Relaxed point defects in SbAl2Te2Li (I-4m2)

Each is one defect in a periodic cell, named by the atoms that it adds and removes. Nearby atoms may have rearranged, and its site needn't be the most stable one. Unless it was free, the lattice is the bulk crystal's, which may come from another functional.

Li in place of one Sb atom (Al18Li10Sb8Te18, charge -2), loosely relaxed in r2SCAN+rVV10:
54
Lattice="12.8937 0 0 0 12.8937 0 6.4468 6.4468 9.5397" pbc="T T T"
Sb 4.312 4.299 0.03
Sb 0.032 4.379 0.001
Sb 4.336 8.581 0.022
Sb 4.034 12.889 0.009
Al 13.256 2.02 1.204
Al 13.319 10.883 1.175
Li 11.283 12.88 1.163
Al 8.698 2.096 1.402
Al 8.729 10.762 1.394
Al 8.581 6.437 1.534
Al 4.426 10.794 1.547
Al 4.404 2.094 1.559
Al 4.298 6.446 1.579
Al 12.827 6.456 1.612
Te 10.969 10.717 2.842
Te 10.931 2.147 2.858
Te 6.617 2.189 3.042
Te 6.642 10.789 3.024
Te 2.239 2.236 3.108
Te 2.111 6.475 3.124
Te 6.452 6.489 3.132
Te 2.269 10.707 3.1
Te 10.658 6.452 3.18
Li 10.885 12.885 4.59
Li 6.633 12.946 4.717
Li 15.162 12.929 4.684
Li 6.639 4.297 4.825
Li 15.002 4.348 4.801
Li 14.955 8.622 4.799
Li 6.575 8.721 4.818
Li 10.485 4.218 4.88
Li 10.46 8.671 4.906
Te 4.277 8.629 6.326
Te 4.327 17.121 6.318
Te 12.768 8.573 6.436
Te 4.425 12.871 6.351
Te 8.772 12.877 6.369
Te 12.986 12.851 6.376
Te 12.804 17.145 6.419
Te 8.388 8.453 6.8
Te 8.471 17.335 6.81
Al 17.606 6.441 7.846
Al 17.27 10.737 7.927
Al 17.289 15.021 7.918
Al 12.692 6.412 8.026
Al 12.881 10.738 7.979
Al 8.606 10.762 7.965
Al 8.632 15.017 7.952
Al 12.897 14.989 7.963
Al 7.121 6.456 9.034
Sb 15.143 6.427 9.293
Sb 15.086 10.755 9.463
Sb 6.503 14.969 9.527
Sb 15.102 14.999 9.451

Li in place of one Sb atom (Al18Li10Sb8Te18, charge -4), relaxed in r2SCAN+rVV10:
54
Lattice="12.8937 0 0 0 12.8937 0 6.4468 6.4468 9.5397" pbc="T T T"
Sb 12.906 4.137 0.1
Sb 12.904 8.733 0.101
Al 13.183 1.32 0.832
Al 13.159 11.489 0.874
Al 4.272 2.082 1.52
Al 8.556 2.105 1.546
Al 4.3 6.442 1.52
Al 8.585 6.442 1.533
Al 12.901 6.433 1.464
Al 4.288 10.807 1.517
Al 8.571 10.788 1.524
Li 10.897 12.953 1.619
Te 2.117 2.12 2.979
Te 2.119 10.746 2.97
Te 10.732 10.714 3.007
Te 6.399 2.196 3.08
Te 10.674 2.222 3.075
Te 2.155 6.452 3.097
Te 6.434 6.485 3.114
Te 10.734 6.467 3.094
Te 6.42 10.777 3.081
Li 15.182 12.897 4.643
Li 15.175 4.227 4.726
Li 15.205 8.685 4.749
Li 10.718 12.917 4.69
Li 6.459 4.307 4.844
Li 10.691 4.312 4.81
Li 10.702 8.666 4.802
Li 6.492 12.951 4.761
Li 6.471 8.692 4.855
Te 12.951 8.573 6.398
Te 8.628 12.876 6.443
Te 12.946 12.865 6.357
Te 12.941 17.166 6.398
Te 8.602 8.533 6.507
Te 17.233 12.874 6.459
Te 8.584 17.233 6.526
Te 17.222 17.238 6.545
Te 17.239 8.516 6.552
Al 12.921 6.429 8.022
Al 8.519 10.71 7.98
Al 12.905 10.737 7.959
Al 17.289 10.698 7.995
Al 8.524 15.049 7.984
Al 12.902 15.01 7.952
Al 17.283 15.064 7.989
Al 7.98 6.424 8.404
Al 18.101 6.436 8.427
Sb 10.663 6.44 9.417
Sb 15.2 6.445 9.42
Sb 10.739 10.726 9.505
Sb 15.058 10.732 9.513
Sb 10.744 15.049 9.507
Sb 15.055 15.04 9.508

Li in place of one Sb atom (Al18Li10Sb8Te18, charge +1, atomic moments summing to 0.4 μB), relaxed in r2SCAN+rVV10:
54
Lattice="12.8937 0 0 0 12.8937 0 6.4468 6.4468 9.5397" pbc="T T T"
Sb 8.484 0.066 0.011
Sb 4.289 4.256 0.022
Sb 4.307 12.809 0.036
Sb 12.845 4.375 0.055
Al 13.383 11.133 0.931
Li 10.914 13.054 1.417
Al 4.284 2.1 1.542
Al 12.846 2.182 1.548
Al 4.304 6.425 1.549
Al 8.724 10.71 1.476
Al 8.497 2.264 1.584
Al 8.577 6.502 1.551
Al 12.873 6.556 1.626
Al 4.489 10.665 1.557
Te 11.091 10.764 2.709
Te 2.245 10.825 2.946
Te 2.106 2.156 3.069
Te 2.157 6.496 3.123
Te 6.438 6.477 3.109
Te 10.685 6.574 3.147
Te 6.642 10.715 3.114
Te 6.384 2.157 3.154
Te 10.647 2.233 3.16
Li 15.176 4.337 4.737
Li 14.975 8.715 4.674
Li 10.835 12.786 4.658
Li 15.159 12.902 4.718
Li 6.629 4.355 4.753
Li 10.791 4.451 4.831
Li 6.589 8.584 4.826
Li 6.581 12.879 4.77
Li 10.521 8.707 4.917
Te 12.841 8.606 6.379
Te 4.304 8.704 6.371
Te 8.715 12.629 6.392
Te 12.974 12.84 6.354
Te 4.392 12.911 6.4
Te 13.002 17.154 6.381
Te 8.675 17.048 6.503
Te 4.465 17.245 6.459
Te 8.414 8.24 6.814
Al 16.832 6.54 7.72
Al 12.772 6.431 7.868
Al 8.683 14.819 7.914
Al 12.934 14.98 7.919
Al 12.852 10.747 7.964
Al 17.171 10.825 8.014
Al 17.295 15.027 7.993
Al 8.554 10.581 8.069
Al 8.333 6.011 8.414
Sb 14.997 10.802 9.524
Sb 10.819 14.977 9.501
Sb 15.091 15.036 9.453
Sb 6.575 15.068 9.486

Li in place of one Sb atom (Al18Li10Sb8Te18, charge +3, atomic moments summing to 0.4 μB), loosely relaxed in r2SCAN+rVV10:
54
Lattice="12.8937 0 0 0 12.8937 0 6.4468 6.4468 9.5397" pbc="T T T"
Sb 4.286 4.271 -0.001
Sb 4.326 12.856 0.14
Sb 8.578 12.862 0.076
Li 1.673 1.911 0.165
Al 12.799 6.42 1.444
Al 4.238 6.418 1.546
Al 8.529 6.401 1.512
Al 4.368 2.214 1.638
Al 8.616 2.191 1.557
Al 4.234 10.622 1.593
Al 8.524 10.656 1.554
Al 12.794 10.217 1.946
Al 12.86 3.533 2.483
Te 14.93 6.301 3.02
Te 2.099 14.811 2.956
Te 10.778 14.865 2.987
Te 6.492 2.159 3.137
Te 10.678 6.361 3.053
Te 6.387 6.458 3.058
Te 6.386 10.761 3.116
Te 10.616 10.748 3.21
Te 14.985 10.705 3.196
Li 10.695 4.121 4.691
Li 15.046 4.114 4.692
Li 6.467 4.38 4.666
Li 14.909 8.441 4.744
Li 6.437 8.577 4.663
Li 10.572 8.515 4.807
Li 6.469 12.907 4.762
Li 10.83 12.947 4.836
Li 15.047 12.889 4.865
Te 17.149 8.542 6.322
Te 4.339 17.092 6.344
Te 12.769 8.459 6.441
Te 4.331 12.837 6.407
Te 8.62 12.903 6.39
Te 8.549 17.121 6.377
Te 12.871 17.098 6.414
Te 12.908 12.804 6.455
Te 8.362 8.521 6.618
Al 9.324 6.342 7.544
Al 16.654 6.368 7.597
Al 17.086 10.688 7.932
Al 12.892 6.333 8.004
Al 12.853 10.642 7.955
Al 8.609 10.857 8
Al 8.624 15.012 7.985
Al 12.864 14.965 7.977
Al 17.099 14.975 7.958
Sb 6.379 10.691 9.426
Sb 6.403 15.059 9.445
Sb 14.984 10.706 9.501
Sb 10.722 14.994 9.534
Sb 14.995 14.997 9.526

Li in place of one Sb atom (Al18Li10Sb8Te18, charge -1, atomic moments summing to 0.4 μB), loosely relaxed in r2SCAN+rVV10:
54
Lattice="12.8937 0 0 0 12.8937 0 6.4468 6.4468 9.5397" pbc="T T T"
Sb 4.324 4.291 0.048
Sb 12.906 4.363 0.041
Sb 4.352 8.565 0.012
Sb 4.068 12.889 0.011
Al 13.247 10.84 1.212
Li 11.258 12.946 1.156
Al 13.294 2.009 1.28
Al 8.704 2.105 1.404
Al 8.711 10.759 1.369
Al 8.576 6.441 1.531
Al 4.451 10.776 1.518
Al 4.433 2.09 1.569
Al 4.303 6.443 1.585
Al 12.825 6.476 1.641
Te 10.973 10.757 2.815
Te 10.94 2.163 2.872
Te 2.257 10.772 3.042
Te 6.648 10.763 3.028
Te 2.277 2.244 3.133
Te 6.637 2.171 3.056
Te 2.116 6.517 3.13
Te 6.455 6.477 3.132
Te 10.648 6.484 3.186
Li 10.879 12.909 4.611
Li 6.629 12.923 4.712
Li 15.169 12.941 4.712
Li 6.668 4.29 4.815
Li 14.991 4.381 4.795
Li 6.56 8.688 4.819
Li 14.936 8.666 4.787
Li 10.492 4.25 4.887
Li 10.446 8.635 4.953
Te 4.274 8.606 6.326
Te 4.338 17.085 6.28
Te 12.761 8.592 6.425
Te 4.436 12.83 6.353
Te 8.758 12.827 6.38
Te 12.985 12.855 6.369
Te 12.809 17.154 6.411
Te 8.477 17.338 6.836
Te 8.327 8.411 6.879
Al 17.554 6.373 7.807
Al 17.257 10.711 7.941
Al 8.66 14.997 7.943
Al 12.907 14.994 7.947
Al 17.268 14.993 7.89
Al 12.699 6.424 7.998
Al 12.877 10.75 7.976
Al 8.597 10.756 8.034
Al 7.179 6.563 8.875
Sb 15.14 6.431 9.287
Sb 15.104 14.995 9.441
Sb 15.075 10.755 9.467
Sb 6.502 14.969 9.484

Li in place of one Sb atom (Al18Li10Sb8Te18, charge -3, atomic moments summing to 0.4 μB), loosely relaxed in r2SCAN+rVV10:
54
Lattice="12.8937 0 0 0 12.8937 0 6.4468 6.4468 9.5397" pbc="T T T"
Sb 12.935 4.125 0.112
Sb 12.896 8.734 0.073
Al 12.975 11.504 0.882
Al 13.225 1.385 1.005
Al 4.308 2.103 1.512
Al 8.592 6.441 1.537
Al 12.911 6.445 1.499
Al 4.318 6.459 1.515
Al 4.268 10.81 1.478
Al 8.549 10.762 1.525
Al 8.574 2.111 1.553
Li 10.846 12.977 1.65
Te 2.054 10.824 2.885
Te 2.163 2.151 3.009
Te 10.727 10.721 2.998
Te 6.421 2.167 3.087
Te 10.701 2.243 3.085
Te 2.176 6.503 3.099
Te 6.444 6.472 3.114
Te 10.74 6.478 3.1
Te 6.384 10.762 3.066
Li 15.149 4.292 4.722
Li 15.226 8.728 4.741
Li 10.715 12.923 4.706
Li 15.187 12.898 4.654
Li 6.486 4.293 4.821
Li 10.687 4.337 4.829
Li 6.475 8.677 4.839
Li 10.736 8.663 4.804
Li 6.483 12.918 4.758
Te 12.95 12.873 6.346
Te 12.986 8.599 6.38
Te 8.616 12.878 6.44
Te 12.943 17.177 6.393
Te 8.608 8.548 6.503
Te 17.239 12.796 6.469
Te 17.228 17.164 6.505
Te 8.576 17.262 6.54
Te 17.3 8.424 6.609
Al 12.903 15.012 7.939
Al 12.917 6.45 7.984
Al 17.294 10.64 8.03
Al 8.547 10.724 7.985
Al 12.922 10.754 7.952
Al 17.267 14.997 7.982
Al 8.528 15.058 7.971
Al 17.992 6.23 8.386
Al 7.998 6.499 8.363
Sb 15.184 6.427 9.432
Sb 10.663 6.464 9.411
Sb 10.76 10.744 9.502
Sb 15.064 10.725 9.524
Sb 15.048 15.026 9.501
Sb 10.743 15.053 9.485

Li in place of one Al atom (Al17Li10Sb9Te18, charge -2), relaxed in r2SCAN+rVV10:
54
Lattice="12.8937 0 0 0 12.8937 0 6.4468 6.4468 9.5397" pbc="T T T"
Sb 12.875 0.163 0.124
Sb 12.878 4.159 0.089
Al 12.871 6.4 1.437
Al 12.871 10.801 1.444
Al 4.268 6.428 1.517
Al 8.582 6.425 1.515
Al 4.269 10.755 1.518
Al 8.582 10.758 1.517
Al 4.225 2.145 1.625
Al 8.601 2.145 1.602
Li 12.882 2.19 1.918
Te 6.418 2.176 3.063
Te 2.107 6.477 3.056
Te 6.421 6.477 3.076
Te 10.73 6.481 3.056
Te 2.109 10.738 3.057
Te 10.729 10.739 3.061
Te 6.421 10.766 3.078
Te 10.551 15.057 3.24
Te 2.27 15.055 3.272
Li 6.496 4.31 4.745
Li 10.75 4.334 4.737
Li 10.76 12.907 4.735
Li 6.503 12.958 4.741
Li 15.133 4.353 4.751
Li 6.476 8.633 4.781
Li 10.753 8.619 4.756
Li 15.078 8.619 4.751
Li 15.128 12.883 4.753
Te 8.611 8.567 6.445
Te 12.906 8.564 6.424
Te 17.201 8.568 6.437
Te 4.347 12.845 6.426
Te 8.633 12.843 6.422
Te 12.926 12.84 6.409
Te 8.623 17.203 6.434
Te 12.927 17.17 6.404
Te 17.236 17.202 6.438
Al 8.588 15.026 7.934
Al 12.895 15.013 7.944
Al 17.202 15.025 7.94
Al 8.487 6.423 8.048
Al 12.877 6.415 7.995
Al 17.276 6.428 8.041
Al 8.499 10.732 8.027
Al 12.877 10.716 8.001
Al 17.269 10.728 8.023
Sb 10.712 6.468 9.532
Sb 15.044 6.464 9.518
Sb 10.706 10.709 9.53
Sb 15.051 10.712 9.515
Sb 6.445 15.046 9.497
Sb 10.742 15.036 9.503
Sb 15.039 15.036 9.504

Li in place of one Al atom (Al17Li10Sb9Te18, charge -1, atomic moments summing to 0.5 μB), relaxed in r2SCAN+rVV10:
54
Lattice="12.8937 0 0 0 12.8937 0 6.4468 6.4468 9.5397" pbc="T T T"
Sb 12.873 4.19 0.008
Sb 12.892 8.59 0.002
Sb 12.879 0.18 0.061
Al 4.278 6.43 1.512
Al 8.565 6.425 1.518
Al 12.864 6.384 1.534
Al 4.278 10.754 1.511
Al 8.565 10.753 1.516
Al 12.866 10.828 1.5
Al 4.261 2.143 1.608
Al 8.573 2.135 1.595
Li 12.879 2.142 1.947
Te 6.42 2.166 3.09
Te 2.123 6.474 3.073
Te 6.414 6.465 3.083
Te 10.706 6.47 3.081
Te 2.12 10.782 3.062
Te 6.415 10.766 3.081
Te 10.713 10.778 3.067
Te 2.271 2.23 3.227
Te 10.563 2.209 3.194
Li 6.502 4.315 4.748
Li 10.771 8.636 4.747
Li 15.061 8.638 4.739
Li 6.503 12.937 4.748
Li 10.759 12.946 4.744
Li 10.737 4.33 4.78
Li 15.162 4.369 4.805
Li 6.475 8.632 4.759
Li 15.127 12.925 4.756
Te 17.194 8.54 6.401
Te 8.619 8.551 6.41
Te 12.909 8.562 6.407
Te 8.626 12.839 6.439
Te 17.25 12.832 6.45
Te 12.934 12.852 6.393
Te 12.934 17.169 6.396
Te 4.372 17.173 6.465
Te 8.61 17.18 6.454
Al 12.897 15.015 7.938
Al 8.529 6.426 8.021
Al 12.878 6.415 7.976
Al 17.236 6.424 8.023
Al 8.568 10.689 7.991
Al 12.877 10.717 7.966
Al 17.183 10.668 7.99
Al 8.589 15.013 7.965
Al 17.198 15.007 7.976
Sb 10.726 6.466 9.527
Sb 15.029 6.456 9.517
Sb 10.733 10.71 9.527
Sb 15.018 10.709 9.523
Sb 10.749 15.034 9.505
Sb 15.032 15.03 9.513

Al in place of one Te atom (Al19Li9Sb9Te17, charge +1), relaxed in r2SCAN+rVV10:
54
Lattice="12.8937 0 0 0 12.8937 0 6.4468 6.4468 9.5397" pbc="T T T"
Sb 12.878 0 -0.001
Sb 8.471 4.274 0.063
Sb 8.558 12.913 0.073
Sb 8.542 8.737 0.203
Al 4.274 2.193 1.444
Al 4.317 6.416 1.43
Al 12.835 2.17 1.509
Al 12.854 6.446 1.52
Al 4.248 10.685 1.498
Al 12.817 10.743 1.54
Al 8.541 6.477 1.583
Al 8.508 2.141 1.658
Al 8.55 10.863 1.749
Te 2.12 2.289 3.016
Te 2.162 6.429 2.976
Te 6.31 2.18 3.147
Te 10.729 2.217 3.138
Te 6.369 6.471 3.097
Te 10.713 6.461 3.078
Te 2.086 10.639 3.057
Te 6.302 10.819 3.183
Te 10.758 10.805 3.224
Li 2.899 12.913 4.035
Li 15.128 8.513 4.713
Li 6.443 4.356 4.78
Li 10.793 4.378 4.796
Li 15.097 4.396 4.75
Li 6.445 8.625 4.762
Li 10.77 8.583 4.763
Li 10.743 12.986 4.803
Li 6.251 12.965 4.875
Te 12.955 8.317 6.315
Te 8.6 8.544 6.389
Te 8.53 12.881 6.401
Te 12.957 17.147 6.404
Te 8.604 17.173 6.399
Te 17.188 8.57 6.453
Te 17.182 17.207 6.465
Te 16.625 12.913 6.647
Al 13.827 12.787 7.029
Al 12.938 10.5 7.724
Al 8.577 10.698 7.926
Al 12.885 6.323 8.016
Al 8.573 6.418 7.962
Al 17.149 6.449 8.038
Al 8.588 15.048 7.959
Al 13.006 15.056 7.964
Al 17.083 10.625 8.092
Al 17.077 15.184 8.133
Sb 10.807 10.737 9.356
Sb 10.781 15.019 9.441
Sb 6.426 10.762 9.483
Sb 19.319 15.038 9.51
Sb 10.71 19.312 9.526

Al in place of one Te atom (Al19Li9Sb9Te17, charge -1), relaxed in r2SCAN+rVV10:
54
Lattice="12.8937 0 0 0 12.8937 0 6.4468 6.4468 9.5397" pbc="T T T"
Sb 12.864 0.002 0.003
Sb 8.571 12.873 0.044
Sb 4.354 8.641 0.146
Sb 4.276 12.871 0.111
Sb 4.312 4.203 0.191
Al 8.522 2.188 1.513
Al 12.876 2.219 1.482
Al 8.562 6.437 1.518
Al 12.884 6.456 1.528
Al 8.522 10.668 1.508
Al 12.878 10.7 1.509
Al 4.261 6.441 1.612
Al 4.223 2.085 1.724
Al 4.215 10.748 1.698
Te 10.701 2.367 3.001
Te 10.694 10.644 3.016
Te 6.443 6.454 3.139
Te 10.721 6.503 3.06
Te 14.976 6.503 3.145
Te 14.903 2.182 3.182
Te 6.442 10.778 3.175
Te 14.909 10.814 3.192
Te 6.45 15.017 3.198
Li 11.188 12.958 4.098
Li 6.493 4.323 4.812
Li 10.819 4.433 4.813
Li 14.987 4.373 4.834
Li 6.494 8.612 4.805
Li 10.831 8.61 4.812
Li 14.973 8.652 4.845
Li 14.584 12.957 4.838
Li 6.731 12.888 4.929
Te 17.123 12.866 6.342
Te 17.193 8.566 6.429
Al 12.332 12.798 6.445
Te 17.194 17.169 6.434
Te 12.871 8.515 6.546
Te 8.646 8.566 6.467
Te 9.298 12.863 6.466
Te 8.647 17.178 6.469
Te 12.872 17.172 6.522
Al 12.784 14.859 7.89
Al 8.613 6.43 8.045
Al 17.15 6.427 7.999
Al 8.743 10.712 8.039
Al 17.133 10.747 7.962
Al 12.736 10.807 7.951
Al 8.752 15.034 8.038
Al 17.154 14.995 7.968
Al 12.858 6.393 8.053
Sb 6.468 10.803 9.43
Sb 6.483 15.003 9.446
Sb 14.951 10.755 9.477
Sb 14.963 14.995 9.467

Al in place of one Te atom (Al19Li9Sb9Te17, charge -3), loosely relaxed in r2SCAN+rVV10:
54
Lattice="12.8937 0 0 0 12.8937 0 6.4468 6.4468 9.5397" pbc="T T T"
Sb 8.529 12.777 0.008
Sb 12.911 4.353 0.056
Sb 4.285 12.748 0.068
Sb 12.867 12.919 0.097
Sb 12.941 8.74 0.161
Al 4.339 6.472 1.402
Al 4.294 2.111 1.472
Al 8.541 2.101 1.489
Al 8.605 6.45 1.474
Al 8.559 10.554 1.505
Al 12.856 2.213 1.613
Al 12.906 6.528 1.612
Al 4.053 10.462 1.578
Al 12.831 10.865 1.826
Te 6.367 10.676 3.038
Te 6.411 2.126 3.098
Te 2.169 2.32 3.071
Te 10.643 2.316 3.087
Te 6.447 6.426 3.066
Te 2.23 6.609 3.062
Te 10.71 6.615 3.115
Te 10.599 10.953 3.261
Te 14.872 11.078 3.507
Li 6.487 8.603 4.746
Li 6.496 12.81 4.685
Li 6.473 4.309 4.762
Li 10.755 4.477 4.808
Li 15.078 4.487 4.783
Li 15.02 8.715 4.868
Li 10.825 8.779 4.874
Li 10.624 13.214 4.902
Li 15.201 13.397 5.044
Al 12.907 12.261 5.613
Te 12.914 17.013 6.341
Te 12.905 8.4 6.518
Te 8.594 8.59 6.493
Te 17.236 8.56 6.486
Te 4.455 12.887 6.528
Te 8.506 12.916 6.526
Te 8.574 17.201 6.493
Te 17.232 17.157 6.486
Al 12.975 14.239 7.216
Al 12.944 10.882 7.718
Al 12.838 6.209 7.945
Al 8.642 10.758 8.047
Al 8.596 6.448 8.073
Al 17.161 6.413 8.057
Al 17.188 10.728 8.053
Al 17.228 15.034 8.129
Al 8.662 15.06 8.116
Sb 14.892 14.926 9.335
Sb 11.021 14.955 9.268
Sb 10.859 10.702 9.468
Sb 14.987 10.702 9.51

Al in place of one Te atom (Al19Li9Sb9Te17, charge -2, atomic moments summing to 0.3 μB), loosely relaxed in r2SCAN+rVV10:
54
Lattice="12.8937 0 0 0 12.8937 0 6.4468 6.4468 9.5397" pbc="T T T"
Sb 12.88 4.336 0.004
Sb 8.549 12.823 0.027
Sb 12.926 8.675 0.083
Sb 4.277 12.812 0.064
Sb 12.87 12.911 0.058
Al 4.27 2.144 1.516
Al 8.535 2.135 1.518
Al 4.295 6.443 1.473
Al 8.574 6.425 1.494
Al 8.544 10.631 1.534
Al 12.851 2.201 1.572
Al 12.883 6.49 1.577
Al 4.18 10.602 1.591
Al 12.864 10.811 1.701
Te 6.4 2.136 3.116
Te 2.128 2.326 3.071
Te 10.667 2.27 3.086
Te 6.426 6.434 3.088
Te 10.701 6.534 3.093
Te 2.165 6.575 3.084
Te 6.399 10.722 3.114
Te 10.652 10.815 3.164
Te 14.974 10.934 3.294
Li 10.731 13.038 4.711
Li 15.283 13.193 4.718
Li 6.472 4.312 4.774
Li 10.78 4.42 4.801
Li 15.042 4.464 4.807
Li 6.475 8.591 4.771
Li 10.811 8.67 4.827
Li 15.003 8.697 4.846
Li 6.52 12.874 4.783
Al 13.069 12.572 5.941
Te 12.899 17.081 6.416
Te 12.887 8.417 6.503
Te 8.604 8.568 6.471
Te 17.208 8.563 6.467
Te 8.653 12.892 6.483
Te 17.273 12.894 6.5
Te 8.596 17.175 6.469
Te 17.212 17.166 6.465
Al 12.916 14.571 7.565
Al 12.864 10.834 7.754
Al 12.848 6.278 7.99
Al 8.593 6.426 8.043
Al 17.16 6.419 8.035
Al 8.625 10.734 8.026
Al 17.146 10.729 8.028
Al 8.654 15.038 8.071
Al 17.198 15.043 8.083
Sb 10.901 15.006 9.441
Sb 14.94 14.98 9.445
Sb 10.809 10.706 9.499
Sb 14.95 10.705 9.499

Te in place of one Sb atom (Al50Li25Sb24Te51, charge +1), relaxed in r2SCAN+rVV10:
150
Lattice="-10.7447 -10.7447 -9.5397 -10.7447 10.7447 -9.5397 10.7447 -10.7447 -9.5397" pbc="T T T"
Te -8.594 -12.874 -25.534
Te -8.593 -8.626 -25.531
Li -8.603 -10.748 -23.82
Li -12.89 -6.457 -23.844
Li -8.603 -6.458 -23.845
Te -6.451 -15.036 -22.192
Te -6.448 -10.741 -22.188
Te -10.748 -6.447 -22.185
Te -6.451 -6.448 -22.193
Al -2.172 -17.169 -20.628
Al -6.453 -12.892 -20.633
Al -2.154 -12.89 -20.627
Al -10.748 -8.592 -20.627
Al -6.451 -8.594 -20.633
Al -2.153 -8.597 -20.628
Al -15.035 -4.303 -20.639
Al -10.748 -4.295 -20.634
Al -6.46 -4.301 -20.64
Al -2.171 -4.317 -20.629
Sb -4.303 -12.892 -19.079
Sb -0.001 -12.898 -19.076
Sb -8.597 -8.597 -19.079
Sb -4.301 -8.601 -19.079
Sb -0.001 -8.597 -19.077
Sb -12.893 -4.304 -19.079
Sb -8.6 -4.301 -19.08
Sb -4.312 -4.313 -19.08
Sb -17.181 -0.004 -19.058
Sb -4.31 -0.002 -19.056
Te -0.001 -0.003 -19.075
Al 0.002 -19.261 -17.486
Al -4.301 -15.034 -17.518
Al 0.002 -15.039 -17.51
Al -8.59 -10.749 -17.531
Al -4.294 -10.748 -17.522
Al 0.003 -10.748 -17.519
Al -12.891 -6.453 -17.525
Al -8.592 -6.451 -17.526
Al -4.301 -6.461 -17.518
Al 0.003 -6.458 -17.511
Al -17.17 -2.173 -17.531
Al -12.889 -2.155 -17.531
Al -8.596 -2.153 -17.531
Al -4.315 -2.172 -17.53
Al 0.002 -2.237 -17.488
Te -2.149 -15.059 -15.969
Te 2.155 -15.059 -15.967
Te -2.146 -10.75 -15.969
Te -6.446 -10.749 -15.974
Te 2.152 -10.749 -15.968
Te -15.035 -6.452 -15.967
Te -6.447 -6.452 -15.967
Te -10.74 -6.447 -15.973
Te -2.148 -6.441 -15.969
Te 2.155 -6.44 -15.969
Te -15.038 -2.15 -15.972
Te -6.446 -2.152 -15.972
Te -10.741 -2.15 -15.978
Te -2.145 -2.13 -15.992
Te -15.039 2.143 -15.971
Te -10.741 2.14 -15.978
Te -6.447 2.142 -15.973
Te -2.144 2.121 -15.989
Li -6.458 -12.891 -14.314
Li -2.153 -12.898 -14.308
Li 2.151 -12.897 -14.307
Li -10.745 -8.603 -14.341
Li -6.458 -8.603 -14.313
Li -2.153 -8.596 -14.309
Li 2.151 -8.594 -14.308
Li -15.044 -4.299 -14.31
Li -10.744 -4.295 -14.316
Li -6.447 -4.3 -14.31
Li -2.144 -4.29 -14.307
Li 2.143 -4.289 -14.308
Li -15.04 -0.001 -14.303
Li -10.745 -0.002 -14.309
Li -6.452 -0.002 -14.304
Li -2.143 -0.003 -14.279
Li -15.045 4.297 -14.31
Li -10.745 4.292 -14.317
Li -6.447 4.295 -14.31
Te -4.315 -8.591 -12.651
Te -0.004 -8.593 -12.65
Te -4.302 -4.293 -12.653
Te -12.895 4.297 -12.65
Te -4.303 4.295 -12.652
Te -4.316 -12.894 -12.65
Te -0.004 -12.891 -12.649
Te 4.308 -12.893 -12.65
Te -12.869 -8.595 -12.625
Te -8.626 -8.593 -12.628
Te 4.308 -8.591 -12.649
Te -12.895 -4.292 -12.649
Te -8.601 -4.294 -12.648
Te -0.003 -4.294 -12.647
Te -12.894 0.002 -12.642
Te -8.602 0 -12.641
Te -4.305 0.001 -12.649
Te -0.003 0.001 -12.637
Te -8.601 4.296 -12.65
Al -8.518 -10.742 -11.131
Al -4.295 -10.743 -11.106
Al -0.003 -10.743 -11.097
Al 4.292 -10.743 -11.105
Al 8.514 -10.745 -11.13
Al -8.58 -6.426 -11.086
Al -4.291 -6.441 -11.1
Al -0.003 -6.447 -11.096
Al 4.284 -6.44 -11.099
Al -0.004 -2.152 -11.087
Al -8.597 -2.147 -11.086
Al -4.3 -2.149 -11.093
Al -8.596 2.147 -11.088
Al -4.3 2.148 -11.094
Al -8.58 6.427 -11.09
Sb -10.748 -6.434 -9.56
Sb -10.746 6.428 -9.562
Sb -2.153 -10.747 -9.541
Sb 2.15 -10.747 -9.542
Sb -6.435 -6.434 -9.538
Sb -2.149 -6.448 -9.54
Sb 2.144 -6.447 -9.54
Sb 6.432 -6.435 -9.539
Sb -2.154 -2.154 -9.539
Sb 2.148 -2.154 -9.539
Sb -6.446 -2.148 -9.537
Sb -6.446 2.143 -9.538
Sb -2.154 2.147 -9.54
Sb -6.437 6.429 -9.54
Al -6.426 -8.58 -7.992
Al -2.145 -8.598 -7.99
Al 2.148 -8.598 -7.992
Al 6.431 -8.579 -7.989
Al -6.44 -4.29 -7.977
Al -2.148 -4.301 -7.985
Al 2.15 -4.3 -7.984
Al -6.446 -0.004 -7.981
Al -2.151 -0.004 -7.991
Al -6.439 4.282 -7.978
Te -4.291 -4.302 -6.426
Te 0.003 -4.306 -6.431
Te 4.297 -4.304 -6.427
Te -4.293 -0.003 -6.432
Te 0.003 -0.004 -6.444
Li -4.286 -2.145 -4.772
Li 0.001 -2.145 -4.801
Li -4.286 2.142 -4.771
Te -2.124 -2.147 -3.088
Te 2.12 -2.145 -3.088
